Relaxed point defects in Si3N4 (P63/m)

Each is one defect in a periodic cell, named by the atoms that it adds and removes. Nearby atoms may have rearranged, and its site needn't be the most stable one. Unless it was free, the lattice is the bulk crystal's, which may come from another functional.

Cr in place of one Si atom (CrN48Si35, atomic moments summing to 1.8 μB), relaxed in r2SCAN:
84
Lattice="3.8028 -6.5866 5.8114 -7.6056 0 5.8114 -3.8028 -6.5866 -5.8114" pbc="T T T"
N -2.781 -8.763 -2.178
N -6.224 -6.402 -2.162
N -2.414 -4.601 -2.169
N -1.057 -11.037 -0.83
Si -3.587 -9.275 -0.73
N -5.167 -8.56 -0.722
N -9.012 -6.796 -0.73
N -1.428 -6.779 -0.731
Si -6.221 -5.439 -0.72
Si -1.584 -5.052 -0.721
N -4.814 -4.425 -0.698
N -1.374 -1.969 -0.73
Cr -0.254 -10.454 0.727
N -7.601 -8.78 0.721
N -2.755 -8.795 0.726
N 0.016 -8.675 0.726
Si -6.009 -8.108 0.727
Si -8.982 -7.738 0.727
Si -1.408 -7.7 0.728
N -6.197 -6.386 0.733
N -2.417 -4.604 0.734
Si -4.008 -3.914 0.74
N -3.799 -2.198 0.727
Si -2.209 -1.519 0.725
Si -2.446 -12.042 2.196
Si -5.4 -11.661 2.171
N -3.813 -10.986 2.171
Si -3.588 -9.276 2.182
N -5.167 -8.556 2.177
N -9.011 -6.794 2.185
N -1.433 -6.781 2.188
Si -6.219 -5.434 2.181
Si 1.388 -5.423 2.175
Si -9.187 -5.069 2.193
Si -1.587 -5.055 2.187
N -7.595 -4.391 2.19
N -4.816 -4.416 2.185
N 0.005 -4.386 2.181
Si -7.386 -2.677 2.181
Si 0.215 -2.67 2.178
N -1.372 -1.97 2.179
N -1.054 -11.046 2.281
N -6.224 -11.199 3.621
Si -7.81 -10.502 3.6
N -7.599 -8.782 3.631
N -2.78 -8.77 3.63
N -0.003 -8.792 3.632
Si -6.007 -8.104 3.63
Si 1.588 -8.116 3.625
Si -8.985 -7.744 3.634
Si -1.382 -7.747 3.632
N -6.194 -6.381 3.634
N 1.378 -6.399 3.609
N -2.425 -4.608 3.635
Si -4.01 -3.911 3.63
N -6.581 -2.176 3.632
N -3.801 -2.2 3.628
Si -2.209 -1.53 3.637
Si -5.179 -1.157 3.63
Si -0.207 -10.512 3.665
Si -5.385 -11.658 5.071
N -3.793 -10.98 5.077
Si -3.584 -9.267 5.083
N -5.163 -8.549 5.08
N -1.413 -6.798 5.084
Si 1.357 -5.453 5.064
Si -6.216 -5.421 5.079
Si -1.599 -5.073 5.085
N -7.598 -4.385 5.09
N -4.819 -4.402 5.074
N -0.012 -4.399 5.085
Si -7.391 -2.667 5.085
N -6.181 -11.212 6.537
N -2.779 -8.769 6.537
Si -5.97 -8.073 6.534
Si -1.379 -7.747 6.536
N -6.166 -6.358 6.531
N 1.403 -6.382 6.534
N -2.432 -4.62 6.533
Si -4.011 -3.909 6.522
N -6.584 -2.169 6.538
N -5.165 -8.551 7.989
N -1.409 -6.797 7.987
N -4.819 -4.405 7.965

Cr in place of one Si atom (CrN48Si35, charge -2, atomic moments summing to 3.2 μB), loosely relaxed in r2SCAN:
84
Lattice="3.8028 -6.5866 5.8114 -7.6056 0 5.8114 -3.8028 -6.5866 -5.8114" pbc="T T T"
N -2.795 -8.742 -2.178
N -2.389 -4.584 -2.177
N -6.283 -6.439 -2.146
N -1.173 -11.047 -0.95
Si -3.577 -9.285 -0.722
N -5.172 -8.57 -0.722
N -8.996 -6.801 -0.74
N -1.448 -6.763 -0.735
Si -6.196 -5.444 -0.732
Si -1.583 -5.046 -0.729
N -4.774 -4.463 -0.673
N -1.374 -1.958 -0.735
Cr -0.25 -10.501 0.726
N -7.599 -8.775 0.708
N -2.779 -8.754 0.726
N 0.034 -8.587 0.732
Si -6.005 -8.108 0.73
Si -8.976 -7.72 0.728
Si -1.374 -7.707 0.729
N -6.19 -6.387 0.738
N -2.39 -4.582 0.74
Si -3.99 -3.924 0.74
N -3.799 -2.206 0.733
Si -2.215 -1.509 0.72
Si -2.47 -12.042 2.212
Si -5.425 -11.659 2.175
N -3.848 -10.989 2.154
Si -3.582 -9.284 2.174
N -5.172 -8.561 2.181
N -8.988 -6.798 2.196
N -1.461 -6.768 2.195
Si -6.202 -5.44 2.189
Si 1.407 -5.418 2.181
Si -9.158 -5.057 2.176
Si -1.575 -5.054 2.19
N -7.55 -4.388 2.23
N -4.792 -4.435 2.182
N 0.015 -4.377 2.188
Si -7.383 -2.677 2.184
Si 0.217 -2.661 2.182
N -1.375 -1.968 2.176
N -1.15 -11.083 2.401
N -6.223 -11.205 3.629
Si -7.827 -10.512 3.632
Si -0.216 -10.54 3.64
N -7.6 -8.783 3.623
N -2.788 -8.756 3.624
Si -6.01 -8.118 3.645
Si 1.569 -8.131 3.607
Si -1.378 -7.753 3.622
Si -8.979 -7.743 3.645
N -6.179 -6.386 3.642
N 1.313 -6.428 3.586
N -2.425 -4.605 3.636
Si -4.008 -3.916 3.623
N -6.574 -2.172 3.638
N -3.802 -2.214 3.61
Si -2.215 -1.54 3.64
Si -5.17 -1.156 3.629
N -0.015 -8.81 3.657
N -3.748 -10.977 5.037
Si 1.332 -5.453 5.042
Si -5.356 -11.646 5.085
Si -3.58 -9.267 5.076
N -5.145 -8.538 5.085
N -1.43 -6.804 5.083
Si -6.208 -5.416 5.083
Si -1.614 -5.079 5.088
N -7.591 -4.378 5.1
N -4.82 -4.385 5.061
N -0.047 -4.402 5.089
Si -7.393 -2.659 5.085
N -6.036 -11.209 6.537
N -2.77 -8.779 6.537
Si -6 -8.068 6.536
Si -1.377 -7.753 6.534
N 1.353 -6.389 6.531
N -6.112 -6.328 6.528
N -2.457 -4.637 6.528
Si -4.019 -3.902 6.519
N -6.584 -2.155 6.539
N -4.813 -4.389 7.949
N -5.144 -8.537 7.989
N -1.422 -6.801 7.983

Cr in place of one Si atom (CrN48Si35, charge -4, atomic moments summing to 3.1 μB), loosely relaxed in r2SCAN:
84
Lattice="3.8028 -6.5866 5.8114 -7.6056 0 5.8114 -3.8028 -6.5866 -5.8114" pbc="T T T"
N -2.794 -8.731 -2.179
N -6.211 -6.414 -2.206
N -2.264 -4.519 -2.088
N -1.14 -11.013 -0.847
N -8.975 -6.815 -0.751
Si -6.155 -5.428 -0.776
N -4.714 -4.504 -0.771
Si -3.584 -9.265 -0.717
N -5.194 -8.586 -0.748
N -1.389 -6.784 -0.719
Si -1.52 -5.066 -0.695
N -1.347 -1.959 -0.724
N -7.591 -8.775 0.709
N -2.83 -8.685 0.696
Si -5.963 -8.133 0.75
Si -1.355 -7.77 0.733
Si -8.961 -7.71 0.737
N -6.173 -6.396 0.705
Si -3.967 -3.961 0.663
N -3.794 -2.232 0.725
Si -2.215 -1.514 0.712
N -0.004 -8.717 0.755
N -2.364 -4.607 0.752
Cr -0.313 -10.792 1.096
N -3.987 -11.079 2.092
N -4.78 -4.444 2.14
Si -2.502 -11.984 2.169
Si -3.357 -9.453 2.211
N -5.137 -8.624 2.176
N -8.986 -6.791 2.202
N -1.408 -6.787 2.197
Si -6.202 -5.449 2.161
Si 1.411 -5.444 2.172
Si -1.562 -5.084 2.197
Si -9.23 -5.035 2.195
N -7.554 -4.407 2.212
N 0.025 -4.389 2.196
Si -7.396 -2.702 2.185
Si 0.226 -2.668 2.185
N -1.374 -1.99 2.163
N -1.788 -10.464 2.467
Si -0.195 -10.576 3.398
N -6.274 -11.257 3.637
N -7.595 -8.791 3.613
Si -5.977 -8.155 3.608
Si 1.566 -8.146 3.621
Si -1.371 -7.76 3.645
Si -8.963 -7.74 3.648
N -6.148 -6.404 3.622
N 1.363 -6.422 3.596
N -2.422 -4.631 3.635
Si -3.997 -3.928 3.593
N -6.577 -2.203 3.645
N -3.797 -2.216 3.595
Si -2.208 -1.528 3.618
Si -5.182 -1.182 3.628
Si -7.851 -10.513 3.679
N -0.005 -8.802 3.68
N -2.884 -8.574 3.697
N -3.73 -10.971 4.997
Si 1.362 -5.434 5.048
N -4.815 -4.386 5.041
Si -5.342 -11.651 5.071
Si -3.606 -9.242 5.082
N -5.198 -8.59 5.097
N -1.388 -6.797 5.107
Si -6.175 -5.456 5.079
Si -1.606 -5.084 5.099
N -0.04 -4.392 5.074
Si -7.379 -2.683 5.099
N -7.53 -4.399 5.155
N -6.017 -11.205 6.501
N -2.781 -8.791 6.544
Si -6.064 -8.152 6.543
Si -1.375 -7.78 6.53
N -6.104 -6.379 6.527
N 1.326 -6.403 6.512
N -2.52 -4.688 6.51
Si -4.039 -3.895 6.518
N -6.566 -2.161 6.546
N -5.153 -8.555 7.996
N -1.478 -6.851 7.985
Si -1.715 -5.127 7.978
N -4.825 -4.386 7.965

Cr in place of one Si atom (CrN48Si35, charge -3, atomic moments summing to 3.7 μB), loosely relaxed in r2SCAN:
84
Lattice="3.8028 -6.5866 5.8114 -7.6056 0 5.8114 -3.8028 -6.5866 -5.8114" pbc="T T T"
N -2.8 -8.739 -2.182
N -6.221 -6.442 -2.175
N -2.401 -4.611 -2.177
N -1.158 -11.006 -0.896
N -8.975 -6.817 -0.755
Si -6.154 -5.438 -0.758
Si -3.577 -9.286 -0.72
N -5.183 -8.591 -0.735
N -1.43 -6.789 -0.731
Si -1.586 -5.076 -0.729
N -4.732 -4.471 -0.691
N -1.368 -1.963 -0.73
N -7.597 -8.782 0.702
N -2.812 -8.731 0.719
N 0.007 -8.681 0.748
Si -5.991 -8.123 0.731
Si -1.354 -7.764 0.731
Si -8.971 -7.723 0.723
N -6.174 -6.394 0.719
N -2.381 -4.6 0.741
Si -3.975 -3.939 0.729
N -3.798 -2.217 0.74
Si -2.216 -1.509 0.719
Cr -0.24 -10.781 0.948
N -3.92 -11.021 2.124
Si -2.502 -12.017 2.203
Si -3.536 -9.334 2.182
N -5.168 -8.59 2.179
N -8.976 -6.807 2.191
N -1.439 -6.782 2.19
Si -6.198 -5.451 2.177
Si 1.412 -5.433 2.176
Si -9.169 -5.063 2.157
Si -1.567 -5.074 2.187
N -7.544 -4.401 2.24
N -4.786 -4.444 2.174
N 0.02 -4.388 2.186
Si -7.396 -2.691 2.182
Si 0.221 -2.671 2.18
N -1.377 -1.993 2.166
N -1.48 -10.757 2.517
N -6.243 -11.232 3.627
Si -0.221 -10.501 3.581
N -7.596 -8.792 3.613
N -2.842 -8.674 3.646
Si -6.001 -8.137 3.635
Si 1.575 -8.119 3.616
Si -8.972 -7.753 3.641
Si -1.387 -7.75 3.628
N -6.166 -6.399 3.633
N 1.347 -6.415 3.597
N -2.424 -4.623 3.633
Si -4.006 -3.929 3.619
N -6.58 -2.187 3.638
N -3.802 -2.223 3.603
Si -2.21 -1.551 3.628
Si -5.177 -1.176 3.623
Si -7.837 -10.517 3.659
N -0.005 -8.778 3.693
N -3.712 -10.981 4.988
Si -5.32 -11.657 5.058
Si -3.594 -9.262 5.075
N -5.172 -8.568 5.091
N -1.422 -6.804 5.092
Si -6.211 -5.442 5.083
Si 1.363 -5.433 5.054
Si -1.61 -5.084 5.09
N -7.593 -4.397 5.102
N -4.833 -4.39 5.055
N -0.043 -4.405 5.082
Si -7.394 -2.678 5.086
N -5.936 -11.182 6.495
N -2.778 -8.79 6.538
Si -6.053 -8.128 6.54
Si -1.379 -7.768 6.529
N -6.117 -6.359 6.529
N 1.335 -6.392 6.533
N -2.49 -4.664 6.513
Si -4.034 -3.905 6.519
N -6.576 -2.171 6.535
N -5.154 -8.548 7.996
N -1.445 -6.825 7.98
Si -1.671 -5.098 7.976
N -4.816 -4.391 7.958

Cr in place of one Si atom (CrN48Si35, charge -1, atomic moments summing to 2.5 μB), relaxed in r2SCAN:
84
Lattice="3.8028 -6.5866 5.8114 -7.6056 0 5.8114 -3.8028 -6.5866 -5.8114" pbc="T T T"
N -2.785 -8.752 -2.18
N -2.405 -4.591 -2.165
N -6.248 -6.416 -2.145
Si -4.012 -3.928 -2.124
N -1.102 -11.029 -0.94
Si -3.576 -9.28 -0.728
N -5.161 -8.561 -0.72
N -9.005 -6.8 -0.739
N -1.439 -6.772 -0.729
Si -6.215 -5.437 -0.713
Si -1.582 -5.05 -0.721
N -4.802 -4.435 -0.66
N -1.37 -1.957 -0.733
Cr -0.315 -10.531 0.727
N -7.596 -8.777 0.707
N -2.752 -8.797 0.727
N 0.01 -8.659 0.731
Si -6.003 -8.108 0.729
Si -8.978 -7.729 0.726
Si -1.379 -7.713 0.729
N -6.196 -6.388 0.741
N -2.402 -4.588 0.74
N -3.793 -2.19 0.738
Si -2.203 -1.5 0.724
Si -3.996 -3.91 0.754
Si -2.441 -12.034 2.22
Si -5.403 -11.659 2.171
N -3.82 -10.989 2.169
Si -3.58 -9.281 2.182
N -5.162 -8.556 2.178
N -9 -6.796 2.191
N -1.45 -6.775 2.191
Si -6.218 -5.434 2.186
Si 1.398 -5.424 2.164
Si -9.191 -5.065 2.183
Si -1.578 -5.055 2.188
N -7.588 -4.391 2.198
N -4.81 -4.42 2.19
N 0.013 -4.381 2.181
Si -7.392 -2.677 2.179
Si 0.219 -2.664 2.179
N -1.368 -1.96 2.179
N -1.094 -11.046 2.39
N -6.22 -11.2 3.616
Si -7.813 -10.5 3.58
N -7.596 -8.778 3.609
N -2.786 -8.762 3.634
Si -6.006 -8.11 3.634
Si 1.579 -8.121 3.616
Si -8.979 -7.741 3.64
Si -1.381 -7.748 3.629
N -6.189 -6.382 3.636
N 1.353 -6.411 3.589
N -2.419 -4.603 3.635
Si -4.005 -3.914 3.627
N -6.579 -2.176 3.63
N -3.797 -2.206 3.621
Si -2.208 -1.532 3.642
Si -5.174 -1.159 3.628
N -0.008 -8.793 3.661
Si 1.364 -5.446 5.037
Si -5.389 -11.655 5.08
N -3.786 -10.979 5.073
Si -3.59 -9.266 5.084
N -5.164 -8.55 5.083
N -1.42 -6.798 5.085
Si -6.212 -5.423 5.08
Si -1.597 -5.074 5.084
N -7.592 -4.381 5.093
N -4.816 -4.4 5.063
N -0.018 -4.402 5.08
Si -7.391 -2.663 5.083
N -6.166 -11.246 6.537
N -2.776 -8.771 6.538
Si -6.013 -8.09 6.534
Si -1.379 -7.747 6.535
N -6.155 -6.356 6.523
N 1.412 -6.363 6.534
N -2.431 -4.62 6.527
Si -4.007 -3.906 6.507
N -6.582 -2.162 6.536
N -4.813 -4.403 7.931
N -5.164 -8.551 7.986
N -1.413 -6.798 7.984

Cr in place of one Si atom (CrN96Si71, charge +2), relaxed in r2SCAN:
168
Lattice="0 13.1733 0 11.4084 6.5866 0 -3.8028 6.5866 -11.6229" pbc="T T T"
N -2.43 8.555 -10.897
N 1.014 11.004 -10.898
N 3.803 10.977 -10.897
Si 5.4 11.631 -10.896
Si -2.159 11.681 -10.898
Si 2.426 12.018 -10.899
N -2.393 13.379 -10.899
N 5.22 13.371 -10.897
N 1.37 15.143 -10.9
Si -0.215 15.85 -10.901
Cr 7.362 15.807 -10.896
N -2.784 17.584 -10.897
N 0 17.567 -10.896
N 4.829 17.554 -10.895
N 7.612 17.551 -10.896
Si 1.588 18.244 -10.895
Si -1.383 18.596 -10.896
Si 6.173 18.628 -10.894
N 1.404 19.968 -10.894
N 5.176 21.726 -10.893
Si 3.593 22.435 -10.892
N -1.424 6.382 -9.444
Si -1.561 8.091 -9.388
N 0 8.785 -9.447
N 2.782 8.767 -9.442
Si 0.22 10.502 -9.442
N -1.382 11.187 -9.446
N 6.233 11.198 -9.443
N 2.405 12.969 -9.448
Si -2.421 14.335 -9.443
Si 5.117 14.288 -9.437
Si 2.194 14.689 -9.447
N -1.02 15.349 -9.45
N 6.583 15.337 -9.403
N 3.794 15.371 -9.449
Si 3.998 17.088 -9.436
N 2.427 17.798 -9.444
N 6.192 19.55 -9.444
Si 1.393 20.912 -9.442
Si 6.012 21.285 -9.44
N 7.604 21.952 -9.446
Si 7.818 23.669 -9.443
Si -1.389 5.422 -7.981
N -2.43 8.552 -7.974
Si 3.594 9.26 -7.987
N 1.015 11.002 -7.993
N 3.803 10.978 -7.993
Si 5.399 11.637 -7.986
Si -2.205 11.664 -7.987
Si 2.423 12.017 -7.992
N -2.39 13.379 -7.997
N 5.22 13.374 -7.988
N 1.373 15.144 -7.995
Si -0.212 15.849 -8
N -0.001 17.568 -7.995
N 4.826 17.57 -7.993
N 7.604 17.57 -8.013
Si 1.59 18.246 -7.988
Si 6.212 18.608 -7.985
N 1.406 19.969 -7.991
N 5.177 21.725 -7.99
N 8.621 24.167 -7.99
Si 7.419 15.868 -7.927
N -1.019 15.349 -6.55
N -1.413 6.376 -6.533
Si 1.385 7.744 -6.537
Si -1.585 8.098 -6.512
N -0.001 8.782 -6.542
N 2.785 8.764 -6.538
Si 0.209 10.499 -6.537
Si 7.815 10.494 -6.535
N -1.379 11.198 -6.542
N 6.232 11.201 -6.535
N 2.398 12.966 -6.543
Si 5.182 14.328 -6.526
Si 2.212 14.688 -6.546
N 3.804 15.366 -6.543
N 6.587 15.351 -6.518
Si 4.009 17.082 -6.535
N 2.428 17.792 -6.54
N 6.193 19.551 -6.538
Si 8.988 20.915 -6.541
Si 6.013 21.278 -6.536
N 7.606 21.95 -6.54
N 0.002 4.391 -5.081
Si 1.593 5.072 -5.088
Si -1.385 5.425 -5.081
N 1.41 6.794 -5.085
N 5.178 8.554 -5.085
Si 3.594 9.26 -5.086
N 1.017 10.997 -5.087
N 3.804 10.977 -5.083
N 8.624 10.991 -5.083
Si 5.395 11.652 -5.082
Si 2.422 12.014 -5.09
N 5.214 13.378 -5.081
N 1.374 15.144 -5.097
N 8.979 15.141 -5.073
Si 7.397 15.849 -5.061
Si -0.208 15.85 -5.109
N 4.819 17.583 -5.086
N 7.606 17.563 -5.09
Si 9.198 18.24 -5.086
Si 6.222 18.602 -5.084
N 9.02 19.964 -5.089
N -1.017 2.177 -3.652
Si 2.218 14.684 -3.659
N 2.423 4.615 -3.632
N 6.2 6.379 -3.633
Si 1.386 7.745 -3.635
Si 6.013 8.104 -3.635
N 0 8.777 -3.63
N 2.786 8.764 -3.633
N 7.607 8.778 -3.628
Si 0.21 10.494 -3.636
Si 7.812 10.494 -3.635
N 6.233 11.205 -3.628
N 2.39 12.964 -3.636
N 9.996 12.963 -3.627
Si 5.185 14.327 -3.629
Si 9.818 14.689 -3.624
N 6.584 15.349 -3.619
N 3.802 15.369 -3.629
Si 4.01 17.086 -3.635
N 10.033 17.784 -3.636
Si 8.986 20.915 -3.644
Si -0.186 2.695 -2.243
N 0 4.398 -2.156
Si 1.598 5.08 -2.185
Si 6.226 5.431 -2.183
N 1.413 6.794 -2.178
N 5.175 8.557 -2.183
Si 3.59 9.262 -2.182
N 1.015 10.995 -2.182
N 3.802 10.981 -2.175
N 8.629 10.981 -2.175
Si 5.393 11.657 -2.181
Si 2.415 12.01 -2.189
Si 10.014 12.02 -2.181
N 5.208 13.381 -2.174
N 1.373 15.14 -2.197
N 8.979 15.138 -2.172
Si 7.397 15.847 -2.172
N 4.818 17.588 -2.181
N 7.606 17.564 -2.178
Si 9.202 18.224 -2.184
N 9.025 19.961 -2.183
N 10.386 8.752 -0.766
Si 2.241 14.678 -0.782
Si 4.023 3.915 -0.731
N 2.422 4.601 -0.727
N 6.208 6.382 -0.729
Si 1.383 7.75 -0.733
Si 8.92 7.702 -0.734
Si 5.997 8.103 -0.731
N -0.001 8.779 -0.724
N 2.784 8.763 -0.729
N 7.597 8.783 -0.723
Si 0.213 10.495 -0.728
Si 7.801 10.501 -0.732
N 6.23 11.211 -0.724
N 2.378 12.968 -0.725
N 9.996 12.963 -0.722
Si 5.194 14.325 -0.724
Si 9.816 14.698 -0.722
N 3.803 15.372 -0.724
N 6.584 15.353 -0.72
N 10.035 17.784 -0.728

Cr in place of one Si atom (CrN96Si71, charge +1, atomic moments summing to 0.9 μB), relaxed in r2SCAN:
168
Lattice="0 13.1733 0 11.4084 6.5866 0 -3.8028 6.5866 -11.6229" pbc="T T T"
N -2.41 8.534 -10.896
N 1.014 11 -10.897
N 3.801 10.976 -10.896
Si 5.394 11.644 -10.896
Si -2.173 11.681 -10.897
Si 2.421 12.015 -10.898
N -2.387 13.39 -10.898
N 5.219 13.38 -10.897
N 1.365 15.142 -10.899
Cr 7.353 15.843 -10.896
Si -0.216 15.853 -10.9
N -2.788 17.589 -10.897
N -0.004 17.568 -10.896
N 4.825 17.562 -10.895
N 7.598 17.606 -10.895
Si 1.585 18.243 -10.895
Si -1.385 18.604 -10.896
Si 6.173 18.639 -10.894
N 1.404 19.966 -10.894
N 5.175 21.732 -10.893
Si 3.588 22.434 -10.892
N -1.416 6.377 -9.438
Si -1.579 8.092 -9.416
N -0.002 8.781 -9.443
N 2.781 8.762 -9.44
Si 0.212 10.498 -9.443
N -1.377 11.203 -9.445
N 6.229 11.204 -9.442
N 2.397 12.966 -9.446
Si -2.422 14.339 -9.442
Si 5.134 14.302 -9.432
Si 2.194 14.687 -9.448
N 6.563 15.337 -9.379
N -1.02 15.354 -9.448
N 3.79 15.369 -9.448
Si 3.998 17.085 -9.438
N 2.425 17.796 -9.443
N 6.179 19.56 -9.44
Si 1.385 20.912 -9.441
Si 6.012 21.293 -9.439
N 7.605 21.96 -9.444
Si 7.815 23.676 -9.442
Si -1.386 5.427 -7.982
N -2.432 8.553 -7.98
Si 3.589 9.259 -7.986
N 1.014 10.999 -7.994
N 3.8 10.974 -7.991
Si 5.392 11.642 -7.986
Si -2.207 11.666 -7.991
Si 2.42 12.015 -7.991
N -2.396 13.384 -7.995
N 5.21 13.372 -7.983
N 1.371 15.142 -7.997
Si -0.212 15.849 -7.996
N -0.002 17.565 -7.989
N 4.821 17.572 -7.992
N 7.603 17.573 -8.007
Si 1.588 18.243 -7.987
Si 6.211 18.608 -7.987
N 1.406 19.966 -7.989
N 5.176 21.732 -7.988
N 8.621 24.17 -7.988
Si 7.409 15.863 -7.938
N -1.413 6.378 -6.532
Si 1.381 7.743 -6.536
Si -1.591 8.101 -6.522
N -0.004 8.781 -6.54
N 2.782 8.762 -6.536
Si 0.206 10.498 -6.54
Si 7.813 10.498 -6.536
N -1.381 11.203 -6.542
N 6.229 11.202 -6.535
N 2.393 12.965 -6.542
Si 5.182 14.328 -6.528
Si 2.21 14.688 -6.547
N -1.02 15.35 -6.548
N 3.801 15.366 -6.543
N 6.586 15.351 -6.515
Si 4.008 17.083 -6.534
N 2.427 17.791 -6.537
N 6.19 19.552 -6.539
Si 8.985 20.919 -6.54
Si 6.011 21.28 -6.535
N 7.603 21.955 -6.537
N -0.002 4.392 -5.079
Si 1.59 5.07 -5.085
Si -1.386 5.429 -5.08
N 1.406 6.793 -5.084
N 5.177 8.555 -5.083
Si 3.592 9.26 -5.084
N 1.013 10.997 -5.089
N 3.801 10.976 -5.085
N 8.622 10.994 -5.082
Si 5.392 11.653 -5.082
Si 2.419 12.014 -5.09
N 5.212 13.379 -5.08
N 1.375 15.142 -5.096
N 8.979 15.142 -5.075
Si -0.207 15.849 -5.105
Si 7.397 15.849 -5.064
N 4.817 17.582 -5.083
N 7.603 17.565 -5.088
Si 9.196 18.242 -5.087
Si 6.219 18.603 -5.084
N 9.015 19.966 -5.09
N -1.02 2.178 -3.655
N 2.423 4.616 -3.629
N 6.195 6.378 -3.632
Si 1.38 7.745 -3.635
Si 6.01 8.102 -3.632
N -0.002 8.782 -3.631
N 2.782 8.763 -3.633
N 7.603 8.78 -3.628
Si 0.207 10.499 -3.636
Si 7.811 10.496 -3.633
N 6.23 11.205 -3.629
N 2.39 12.965 -3.638
N 9.993 12.966 -3.626
Si 5.183 14.328 -3.627
Si 2.211 14.686 -3.648
Si 9.817 14.693 -3.625
N 6.584 15.349 -3.621
N 3.799 15.367 -3.631
Si 4.009 17.084 -3.631
N 10.03 17.788 -3.635
Si 8.984 20.916 -3.642
Si -0.196 2.689 -2.232
N -0.002 4.399 -2.161
Si 1.596 5.08 -2.181
Si 6.222 5.429 -2.181
N 1.407 6.797 -2.179
N 5.173 8.555 -2.18
Si 3.59 9.263 -2.184
N 1.015 10.998 -2.182
N 3.8 10.979 -2.18
N 8.624 10.985 -2.175
Si 5.39 11.656 -2.179
Si 2.417 12.013 -2.188
Si 10.014 12.021 -2.178
N 5.208 13.379 -2.175
N 1.371 15.14 -2.19
N 8.978 15.146 -2.174
Si 7.392 15.845 -2.171
N 4.817 17.586 -2.178
N 7.602 17.561 -2.178
Si 9.195 18.229 -2.183
N 9.013 19.959 -2.188
N 10.365 8.751 -0.791
Si 2.224 14.678 -0.754
Si 4.015 3.911 -0.728
N 2.426 4.616 -0.727
N 6.199 6.379 -0.727
Si 8.936 7.715 -0.738
Si 1.381 7.752 -0.732
Si 5.996 8.101 -0.728
N -0.001 8.786 -0.724
N 2.783 8.767 -0.73
N 7.591 8.782 -0.724
Si 0.21 10.503 -0.728
Si 7.801 10.498 -0.73
N 6.228 11.209 -0.724
N 2.386 12.963 -0.731
N 9.982 12.974 -0.725
Si 5.187 14.325 -0.723
Si 9.816 14.706 -0.723
N 6.583 15.349 -0.72
N 3.8 15.368 -0.727
N 10.031 17.79 -0.727
